Relaxed structures from a DFT study of the etch step *MoCl2 + *Cl → MoCl3(g) (the Mo is an adatom, and takes Cl from the terrace) on Mo(110) with 5.4 Cl per nm² on its terrace

They can include metastable forms and reference structures, such as a clean host or a free molecule. Learned potentials proposed many of the starting structures, and made any amorphous part.

A slab (Cl8Mo65), relaxed in r2SCAN+rVV10 with the first 32 atoms held:
73
Lattice="10.8912 0 0 -3.6304 10.2683 0 0 0 22.5" pbc="T T F"
Mo 0.908 1.284 6
Mo 3.63 1.284 6
Mo 6.353 1.284 6
Mo 9.076 1.284 6
Mo 0 3.851 6
Mo 2.723 3.851 6
Mo 5.446 3.851 6
Mo 8.168 3.851 6
Mo -0.908 6.418 6
Mo 1.815 6.418 6
Mo 4.538 6.418 6
Mo 7.261 6.418 6
Mo -1.815 8.985 6
Mo 0.908 8.985 6
Mo 3.63 8.985 6
Mo 6.353 8.985 6
Mo 0 0 8.223
Mo 2.723 0 8.223
Mo 5.446 0 8.223
Mo 8.168 0 8.223
Mo -0.908 2.567 8.223
Mo 1.815 2.567 8.223
Mo 4.538 2.567 8.223
Mo 7.261 2.567 8.223
Mo -1.815 5.134 8.223
Mo 0.908 5.134 8.223
Mo 3.63 5.134 8.223
Mo 6.353 5.134 8.223
Mo -2.723 7.701 8.223
Mo 0 7.701 8.223
Mo 2.723 7.701 8.223
Mo 5.446 7.701 8.223
Mo 0.883 1.251 10.432
Mo 3.643 1.293 10.427
Mo 6.336 1.282 10.447
Mo 0.002 3.858 10.427
Mo 2.721 3.852 10.441
Mo -0.913 6.423 10.43
Mo 4.566 6.426 10.416
Mo 9.076 1.275 10.467
Mo 5.455 3.847 10.469
Mo 8.162 3.854 10.452
Mo 1.819 6.428 10.466
Mo 7.265 6.391 10.481
Mo -1.82 8.989 10.456
Mo 0.892 8.98 10.461
Mo 3.605 9.002 10.461
Mo 6.389 8.96 10.461
Mo 2.73 0.039 12.565
Mo -0.873 2.555 12.578
Mo 1.845 2.605 12.596
Mo 7.201 2.576 12.636
Mo -1.76 5.068 12.599
Mo 3.637 5.144 12.617
Mo 2.78 7.649 12.602
Mo -0.003 7.688 12.6
Mo 5.348 7.754 12.571
Mo 4.633 10.188 12.563
Mo -0.009 0.052 12.719
Mo 5.355 0.05 12.691
Mo 4.516 2.558 12.677
Mo 0.815 5.145 12.661
Mo 6.367 5.128 12.698
Mo -2.656 7.677 12.666
Cl 7.06 0.796 14.484
Mo 2.7 3.948 14.525
Cl 6.505 6.968 14.539
Cl 1.441 8.466 14.534
Cl -2.067 9.34 14.55
Cl 7.834 4.14 14.551
Cl 10.351 1.523 14.773
Cl 4.474 2.593 15.25
Cl 0.772 5.145 15.197

A slab (Cl8Mo65), relaxed in r2SCAN+rVV10 with the first 32 atoms held:
73
Lattice="10.8912 0 0 -3.6304 10.2683 0 0 0 22.5" pbc="T T F"
Mo 0.908 1.284 6
Mo 3.63 1.284 6
Mo 6.353 1.284 6
Mo 9.076 1.284 6
Mo 0 3.851 6
Mo 2.723 3.851 6
Mo 5.446 3.851 6
Mo 8.168 3.851 6
Mo -0.908 6.418 6
Mo 1.815 6.418 6
Mo 4.538 6.418 6
Mo 7.261 6.418 6
Mo -1.815 8.985 6
Mo 0.908 8.985 6
Mo 3.63 8.985 6
Mo 6.353 8.985 6
Mo 0 0 8.223
Mo 2.723 0 8.223
Mo 5.446 0 8.223
Mo 8.168 0 8.223
Mo -0.908 2.567 8.223
Mo 1.815 2.567 8.223
Mo 4.538 2.567 8.223
Mo 7.261 2.567 8.223
Mo -1.815 5.134 8.223
Mo 0.908 5.134 8.223
Mo 3.63 5.134 8.223
Mo 6.353 5.134 8.223
Mo -2.723 7.701 8.223
Mo 0 7.701 8.223
Mo 2.723 7.701 8.223
Mo 5.446 7.701 8.223
Mo 0.917 1.256 10.402
Mo 9.05 1.299 10.449
Mo 5.431 3.842 10.44
Mo 2.728 3.852 10.445
Mo 1.816 6.412 10.449
Mo 4.553 6.442 10.426
Mo 7.267 6.408 10.449
Mo 0.894 8.987 10.442
Mo 6.392 8.979 10.422
Mo 3.639 1.275 10.478
Mo 6.349 1.299 10.454
Mo -0.012 3.852 10.476
Mo 8.167 3.865 10.489
Mo -0.927 6.412 10.452
Mo -1.794 8.992 10.471
Mo 3.623 8.989 10.454
Mo 5.418 0.019 12.646
Mo 10.812 0.063 12.557
Mo -0.826 2.497 12.575
Mo 1.814 2.556 12.623
Mo 6.349 5.103 12.57
Mo 0.073 7.672 12.585
Mo 2.711 7.687 12.563
Mo 5.398 7.718 12.583
Mo 8.151 7.678 12.645
Mo 4.622 10.195 12.55
Mo 4.553 2.587 12.694
Mo 7.193 2.604 12.698
Mo 3.629 5.102 12.656
Mo 9.055 5.146 12.718
Mo 0.837 5.22 12.667
Mo -0.91 10.243 12.697
Cl 7.05 0.667 14.515
Mo 2.613 3.76 14.535
Cl -2.64 9.485 14.549
Cl 8.935 3.311 14.556
Cl 7.526 6.119 14.572
Cl 3.997 7.084 14.605
Cl 0.504 9.183 14.567
Cl 0.862 5.206 15.21
Cl 4.499 2.546 15.254

A slab (Cl8Mo65), relaxed in r2SCAN+rVV10 with the first 32 atoms held:
73
Lattice="10.8912 0 0 -3.6304 10.2683 0 0 0 22.5" pbc="T T F"
Mo 0.908 1.284 6
Mo 3.63 1.284 6
Mo 6.353 1.284 6
Mo 9.076 1.284 6
Mo 0 3.851 6
Mo 2.723 3.851 6
Mo 5.446 3.851 6
Mo 8.168 3.851 6
Mo -0.908 6.418 6
Mo 1.815 6.418 6
Mo 4.538 6.418 6
Mo 7.261 6.418 6
Mo -1.815 8.985 6
Mo 0.908 8.985 6
Mo 3.63 8.985 6
Mo 6.353 8.985 6
Mo 0 0 8.223
Mo 2.723 0 8.223
Mo 5.446 0 8.223
Mo 8.168 0 8.223
Mo -0.908 2.567 8.223
Mo 1.815 2.567 8.223
Mo 4.538 2.567 8.223
Mo 7.261 2.567 8.223
Mo -1.815 5.134 8.223
Mo 0.908 5.134 8.223
Mo 3.63 5.134 8.223
Mo 6.353 5.134 8.223
Mo -2.723 7.701 8.223
Mo 0 7.701 8.223
Mo 2.723 7.701 8.223
Mo 5.446 7.701 8.223
Mo 0.905 1.258 10.399
Mo 3.642 1.287 10.441
Mo 6.335 1.296 10.405
Mo 2.731 3.845 10.447
Mo 5.446 3.838 10.441
Mo 8.164 3.839 10.449
Mo -0.915 6.423 10.442
Mo 4.561 6.428 10.398
Mo 0.917 8.993 10.448
Mo 9.088 1.276 10.472
Mo -0.011 3.851 10.47
Mo 1.811 6.428 10.47
Mo 7.253 6.415 10.472
Mo -1.816 8.993 10.472
Mo 3.642 8.976 10.471
Mo 6.334 8.998 10.47
Mo 8.092 0.054 12.52
Mo 8.144 7.719 12.484
Mo 2.715 0.001 12.583
Mo -0.844 2.524 12.586
Mo 1.838 2.567 12.602
Mo 7.264 2.616 12.621
Mo 3.638 5.113 12.602
Mo 6.349 5.142 12.583
Mo 2.786 7.655 12.586
Mo 1.769 10.248 12.621
Mo 4.653 2.486 12.679
Mo -1.802 5.115 12.714
Mo 0.897 5.142 12.653
Mo 0.022 7.696 12.714
Mo 0.02 0.079 12.779
Mo 5.377 7.656 12.78
Mo 2.769 3.818 14.498
Cl -1.62 6.921 14.521
Cl 5.605 9.513 14.529
Cl 8.748 3.318 14.565
Cl 1.604 8.616 14.564
Cl 1.574 0.088 14.769
Cl 5.891 6.189 14.77
Cl 4.618 2.513 15.198
Cl 0.946 5.111 15.212

A slab (Cl5Mo64), relaxed in r2SCAN+rVV10 with the first 32 atoms held:
69
Lattice="10.8912 0 0 -3.6304 10.2683 0 0 0 22.5" pbc="T T F"
Mo 0.908 1.284 6
Mo 3.63 1.284 6
Mo 6.353 1.284 6
Mo 9.076 1.284 6
Mo 0 3.851 6
Mo 2.723 3.851 6
Mo 5.446 3.851 6
Mo 8.168 3.851 6
Mo -0.908 6.418 6
Mo 1.815 6.418 6
Mo 4.538 6.418 6
Mo 7.261 6.418 6
Mo -1.815 8.985 6
Mo 0.908 8.985 6
Mo 3.63 8.985 6
Mo 6.353 8.985 6
Mo 0 0 8.223
Mo 2.723 0 8.223
Mo 5.446 0 8.223
Mo 8.168 0 8.223
Mo -0.908 2.567 8.223
Mo 1.815 2.567 8.223
Mo 4.538 2.567 8.223
Mo 7.261 2.567 8.223
Mo -1.815 5.134 8.223
Mo 0.908 5.134 8.223
Mo 3.63 5.134 8.223
Mo 6.353 5.134 8.223
Mo -2.723 7.701 8.223
Mo 0 7.701 8.223
Mo 2.723 7.701 8.223
Mo 5.446 7.701 8.223
Mo 0.918 1.286 10.447
Mo 6.338 1.289 10.408
Mo 8.17 3.836 10.448
Mo 2.724 3.863 10.427
Mo 4.541 6.403 10.421
Mo 0.92 8.992 10.442
Mo 6.341 8.98 10.442
Mo 3.63 1.289 10.458
Mo 9.083 1.276 10.478
Mo 5.451 3.842 10.456
Mo -0.004 3.858 10.47
Mo -0.918 6.429 10.451
Mo 1.803 6.428 10.476
Mo 7.266 6.411 10.464
Mo -1.818 8.986 10.473
Mo 3.632 8.983 10.476
Mo 5.404 0.014 12.624
Mo 8.101 0.068 12.553
Mo -0.883 2.587 12.582
Mo 1.784 2.582 12.637
Mo 4.582 2.551 12.561
Mo 7.25 2.592 12.629
Mo 0.975 5.065 12.569
Mo 3.625 5.134 12.596
Mo 6.282 5.194 12.561
Mo 2.776 7.623 12.586
Mo 5.469 7.688 12.648
Mo 8.142 7.704 12.574
Mo -0.885 10.252 12.576
Mo 9.078 5.124 12.691
Mo -0.009 7.73 12.693
Mo -3.623 10.256 12.706
Cl 5.652 9.384 14.531
Cl 1.562 0.919 14.561
Cl 8.717 3.328 14.576
Cl -1.531 6.872 14.567
Cl 1.625 8.615 14.553

A slab (Cl5Mo64), relaxed in r2SCAN+rVV10 with the first 32 atoms held:
69
Lattice="10.8912 0 0 -3.6304 10.2683 0 0 0 22.5" pbc="T T F"
Mo 0.908 1.284 6
Mo 3.63 1.284 6
Mo 6.353 1.284 6
Mo 9.076 1.284 6
Mo 0 3.851 6
Mo 2.723 3.851 6
Mo 5.446 3.851 6
Mo 8.168 3.851 6
Mo -0.908 6.418 6
Mo 1.815 6.418 6
Mo 4.538 6.418 6
Mo 7.261 6.418 6
Mo -1.815 8.985 6
Mo 0.908 8.985 6
Mo 3.63 8.985 6
Mo 6.353 8.985 6
Mo 0 0 8.223
Mo 2.723 0 8.223
Mo 5.446 0 8.223
Mo 8.168 0 8.223
Mo -0.908 2.567 8.223
Mo 1.815 2.567 8.223
Mo 4.538 2.567 8.223
Mo 7.261 2.567 8.223
Mo -1.815 5.134 8.223
Mo 0.908 5.134 8.223
Mo 3.63 5.134 8.223
Mo 6.353 5.134 8.223
Mo -2.723 7.701 8.223
Mo 0 7.701 8.223
Mo 2.723 7.701 8.223
Mo 5.446 7.701 8.223
Mo 0.922 1.302 10.44
Mo 2.715 3.841 10.449
Mo 8.163 3.841 10.446
Mo 0.005 3.864 10.45
Mo -1.813 8.969 10.442
Mo 0.904 9.001 10.431
Mo 3.632 8.96 10.441
Mo 3.631 1.288 10.46
Mo 6.368 1.286 10.457
Mo 9.081 1.287 10.457
Mo 5.455 3.86 10.45
Mo -0.912 6.416 10.46
Mo 1.796 6.416 10.459
Mo 4.529 6.41 10.457
Mo 7.236 6.427 10.478
Mo 6.345 8.998 10.459
Mo 8.111 0.017 12.627
Mo -0.876 2.487 12.601
Mo 4.578 2.512 12.592
Mo 1.719 2.611 12.624
Mo 7.172 2.61 12.64
Mo 1.005 5.093 12.63
Mo 6.448 5.08 12.62
Mo 3.577 5.197 12.593
Mo 9.03 5.192 12.603
Mo -2.705 7.704 12.596
Mo -0.035 7.754 12.635
Mo 2.691 7.754 12.56
Mo -3.613 10.244 12.566
Mo -0.864 10.244 12.6
Mo 1.86 10.223 12.579
Mo 5.398 7.757 12.704
Cl 3.052 1.676 14.511
Cl 8.502 1.687 14.538
Cl 5.073 5.908 14.517
Cl -0.329 6.024 14.517
Cl 6.99 8.694 14.556

A slab (Cl5Mo64), relaxed in r2SCAN+rVV10 with the first 32 atoms held:
69
Lattice="10.8912 0 0 -3.6304 10.2683 0 0 0 22.5" pbc="T T F"
Mo 0.908 1.284 6
Mo 3.63 1.284 6
Mo 6.353 1.284 6
Mo 9.076 1.284 6
Mo 0 3.851 6
Mo 2.723 3.851 6
Mo 5.446 3.851 6
Mo 8.168 3.851 6
Mo -0.908 6.418 6
Mo 1.815 6.418 6
Mo 4.538 6.418 6
Mo 7.261 6.418 6
Mo -1.815 8.985 6
Mo 0.908 8.985 6
Mo 3.63 8.985 6
Mo 6.353 8.985 6
Mo 0 0 8.223
Mo 2.723 0 8.223
Mo 5.446 0 8.223
Mo 8.168 0 8.223
Mo -0.908 2.567 8.223
Mo 1.815 2.567 8.223
Mo 4.538 2.567 8.223
Mo 7.261 2.567 8.223
Mo -1.815 5.134 8.223
Mo 0.908 5.134 8.223
Mo 3.63 5.134 8.223
Mo 6.353 5.134 8.223
Mo -2.723 7.701 8.223
Mo 0 7.701 8.223
Mo 2.723 7.701 8.223
Mo 5.446 7.701 8.223
Mo 9.085 1.294 10.447
Mo 8.164 3.848 10.42
Mo 2.706 3.865 10.398
Mo 1.799 6.392 10.435
Mo 0.913 8.99 10.429
Mo 6.34 8.997 10.42
Mo 0.912 1.287 10.455
Mo 3.636 1.274 10.48
Mo 6.358 1.273 10.49
Mo -0.002 3.858 10.467
Mo 5.447 3.852 10.467
Mo -0.901 6.414 10.453
Mo 4.532 6.415 10.45
Mo 7.26 6.419 10.465
Mo -1.817 8.995 10.465
Mo 3.625 8.989 10.46
Mo 4.444 2.651 12.543
Mo 2.696 7.747 12.531
Mo 10.86 0.036 12.63
Mo 7.285 2.549 12.631
Mo 1.777 2.578 12.617
Mo 9.896 2.584 12.566
Mo 1.01 5.059 12.623
Mo 6.442 5.113 12.602
Mo 3.613 5.186 12.631
Mo 9.048 5.167 12.614
Mo -0.054 7.725 12.603
Mo 5.488 7.651 12.624
Mo 8.121 7.744 12.562
Mo -0.822 10.182 12.631
Mo 4.633 10.187 12.617
Mo 5.416 0.023 12.745
Cl 1.501 0.882 14.53
Cl 5.702 1.941 14.532
Cl -0.311 6.002 14.516
Cl 3.228 9.185 14.539
Cl 5.133 5.939 14.562

A slab (Cl8Mo65), relaxed in r2SCAN+rVV10 with the first 32 atoms held:
73
Lattice="10.8912 0 0 -3.6304 10.2683 0 0 0 22.5" pbc="T T F"
Mo 0.908 1.284 6
Mo 3.63 1.284 6
Mo 6.353 1.284 6
Mo 9.076 1.284 6
Mo 0 3.851 6
Mo 2.723 3.851 6
Mo 5.446 3.851 6
Mo 8.168 3.851 6
Mo -0.908 6.418 6
Mo 1.815 6.418 6
Mo 4.538 6.418 6
Mo 7.261 6.418 6
Mo -1.815 8.985 6
Mo 0.908 8.985 6
Mo 3.63 8.985 6
Mo 6.353 8.985 6
Mo 0 0 8.223
Mo 2.723 0 8.223
Mo 5.446 0 8.223
Mo 8.168 0 8.223
Mo -0.908 2.567 8.223
Mo 1.815 2.567 8.223
Mo 4.538 2.567 8.223
Mo 7.261 2.567 8.223
Mo -1.815 5.134 8.223
Mo 0.908 5.134 8.223
Mo 3.63 5.134 8.223
Mo 6.353 5.134 8.223
Mo -2.723 7.701 8.223
Mo 0 7.701 8.223
Mo 2.723 7.701 8.223
Mo 5.446 7.701 8.223
Mo -0.026 3.814 10.394
Mo 8.183 3.836 10.446
Mo 5.44 3.855 10.434
Mo 1.843 6.417 10.428
Mo 7.245 6.418 10.441
Mo -0.925 6.453 10.425
Mo 3.614 8.988 10.411
Mo 0.89 1.294 10.478
Mo 3.643 1.281 10.477
Mo 6.33 1.286 10.454
Mo 9.063 1.279 10.481
Mo 2.735 3.834 10.461
Mo 4.536 6.439 10.456
Mo -1.804 8.983 10.454
Mo 0.911 8.983 10.504
Mo 6.365 8.982 10.47
Mo 9.048 5.113 12.54
Mo 0.82 5.163 12.508
Mo 5.372 7.774 12.542
Mo 8.149 0.05 12.608
Mo 1.812 2.526 12.569
Mo 7.219 2.686 12.576
Mo 3.636 5.088 12.648
Mo 6.392 5.189 12.586
Mo 0.018 7.601 12.609
Mo 1.941 10.245 12.593
Mo -3.57 10.253 12.556
Mo 2.65 0.045 12.692
Mo 4.591 2.598 12.732
Mo -2.705 7.673 12.696
Mo 2.721 7.708 12.74
Mo -0.891 2.6 12.918
Mo 2.104 5.495 14.523
Cl 6.542 6.905 14.541
Cl 9.653 0.629 14.569
Cl 4.361 0.803 14.555
Cl 8.43 3.712 14.594
Cl -1.203 8.449 14.576
Cl 0.969 3.259 14.833
Cl 4.296 4.15 14.918
Cl 2.673 7.715 15.224

A slab (Cl8Mo65), relaxed in r2SCAN+rVV10 with the first 32 atoms held:
73
Lattice="10.8912 0 0 -3.6304 10.2683 0 0 0 22.5" pbc="T T F"
Mo 0.908 1.284 6
Mo 3.63 1.284 6
Mo 6.353 1.284 6
Mo 9.076 1.284 6
Mo 0 3.851 6
Mo 2.723 3.851 6
Mo 5.446 3.851 6
Mo 8.168 3.851 6
Mo -0.908 6.418 6
Mo 1.815 6.418 6
Mo 4.538 6.418 6
Mo 7.261 6.418 6
Mo -1.815 8.985 6
Mo 0.908 8.985 6
Mo 3.63 8.985 6
Mo 6.353 8.985 6
Mo 0 0 8.223
Mo 2.723 0 8.223
Mo 5.446 0 8.223
Mo 8.168 0 8.223
Mo -0.908 2.567 8.223
Mo 1.815 2.567 8.223
Mo 4.538 2.567 8.223
Mo 7.261 2.567 8.223
Mo -1.815 5.134 8.223
Mo 0.908 5.134 8.223
Mo 3.63 5.134 8.223
Mo 6.353 5.134 8.223
Mo -2.723 7.701 8.223
Mo 0 7.701 8.223
Mo 2.723 7.701 8.223
Mo 5.446 7.701 8.223
Mo 3.625 1.299 10.441
Mo 6.372 1.274 10.446
Mo -0.009 3.865 10.412
Mo 5.439 3.854 10.434
Mo 1.825 6.391 10.428
Mo 0.869 8.989 10.426
Mo 3.656 9.022 10.394
Mo 0.914 1.273 10.469
Mo 9.076 1.298 10.481
Mo 2.702 3.846 10.456
Mo 8.158 3.872 10.454
Mo -0.905 6.415 10.504
Mo 4.558 6.411 10.462
Mo 7.267 6.406 10.477
Mo -1.811 8.975 10.454
Mo 6.338 8.998 10.477
Mo 5.457 0.034 12.54
Mo 1.722 2.612 12.542
Mo 2.666 7.774 12.508
Mo 4.498 2.512 12.585
Mo 7.132 2.569 12.577
Mo 9.93 2.568 12.608
Mo -1.752 5.024 12.593
Mo 3.675 5.144 12.649
Mo 0.101 7.718 12.609
Mo 5.483 7.72 12.568
Mo -3.596 10.217 12.556
Mo 0.899 5.133 12.739
Mo 6.342 5.072 12.734
Mo 8.101 7.755 12.692
Mo -0.877 10.261 12.696
Mo 4.513 10.243 12.916
Cl 2.932 1.799 14.541
Mo 2.777 6.452 14.524
Cl 9.886 0.957 14.569
Cl 6.572 1.083 14.593
Cl 7.957 5.889 14.555
Cl -1.105 8.586 14.576
Cl 4.507 8.271 14.831
Cl 4.78 4.835 14.918
Cl 0.876 5.173 15.223

A slab (Cl8Mo65), relaxed in r2SCAN+rVV10 with the first 32 atoms held:
73
Lattice="10.8912 0 0 -3.6304 10.2683 0 0 0 22.5" pbc="T T F"
Mo 0.908 1.284 6
Mo 3.63 1.284 6
Mo 6.353 1.284 6
Mo 9.076 1.284 6
Mo 0 3.851 6
Mo 2.723 3.851 6
Mo 5.446 3.851 6
Mo 8.168 3.851 6
Mo -0.908 6.418 6
Mo 1.815 6.418 6
Mo 4.538 6.418 6
Mo 7.261 6.418 6
Mo -1.815 8.985 6
Mo 0.908 8.985 6
Mo 3.63 8.985 6
Mo 6.353 8.985 6
Mo 0 0 8.223
Mo 2.723 0 8.223
Mo 5.446 0 8.223
Mo 8.168 0 8.223
Mo -0.908 2.567 8.223
Mo 1.815 2.567 8.223
Mo 4.538 2.567 8.223
Mo 7.261 2.567 8.223
Mo -1.815 5.134 8.223
Mo 0.908 5.134 8.223
Mo 3.63 5.134 8.223
Mo 6.353 5.134 8.223
Mo -2.723 7.701 8.223
Mo 0 7.701 8.223
Mo 2.723 7.701 8.223
Mo 5.446 7.701 8.223
Mo 3.641 1.285 10.425
Mo -0.02 3.818 10.402
Mo 8.187 3.844 10.439
Mo 1.841 6.411 10.441
Mo 7.247 6.422 10.447
Mo -0.922 6.454 10.432
Mo -1.798 8.986 10.435
Mo 3.607 8.994 10.437
Mo 0.89 1.3 10.472
Mo 6.338 1.273 10.456
Mo 9.046 1.289 10.522
Mo 2.729 3.834 10.467
Mo 5.448 3.838 10.451
Mo 4.539 6.445 10.46
Mo 0.904 8.961 10.452
Mo 6.35 8.989 10.471
Mo 5.416 0.023 12.536
Mo 9.069 5.127 12.526
Mo 0.831 5.171 12.531
Mo -3.584 10.255 12.536
Mo 1.872 2.481 12.569
Mo 7.201 2.708 12.645
Mo 6.401 5.196 12.588
Mo 0.031 7.624 12.623
Mo 5.366 7.805 12.568
Mo -0.934 10.262 12.609
Mo 8.19 0.002 12.698
Mo 4.56 2.614 12.694
Mo 3.671 5.102 12.66
Mo -2.703 7.716 12.712
Mo 2.709 7.701 12.727
Mo -0.874 2.624 12.873
Cl 6.564 0.991 14.507
Mo 2.162 5.562 14.527
Cl 6.58 6.891 14.534
Cl 9.823 0.678 14.596
Cl 8.524 3.78 14.592
Cl -1.149 8.641 14.572
Cl 0.981 3.34 14.768
Cl 4.252 3.999 14.929
Cl 2.715 7.775 15.233
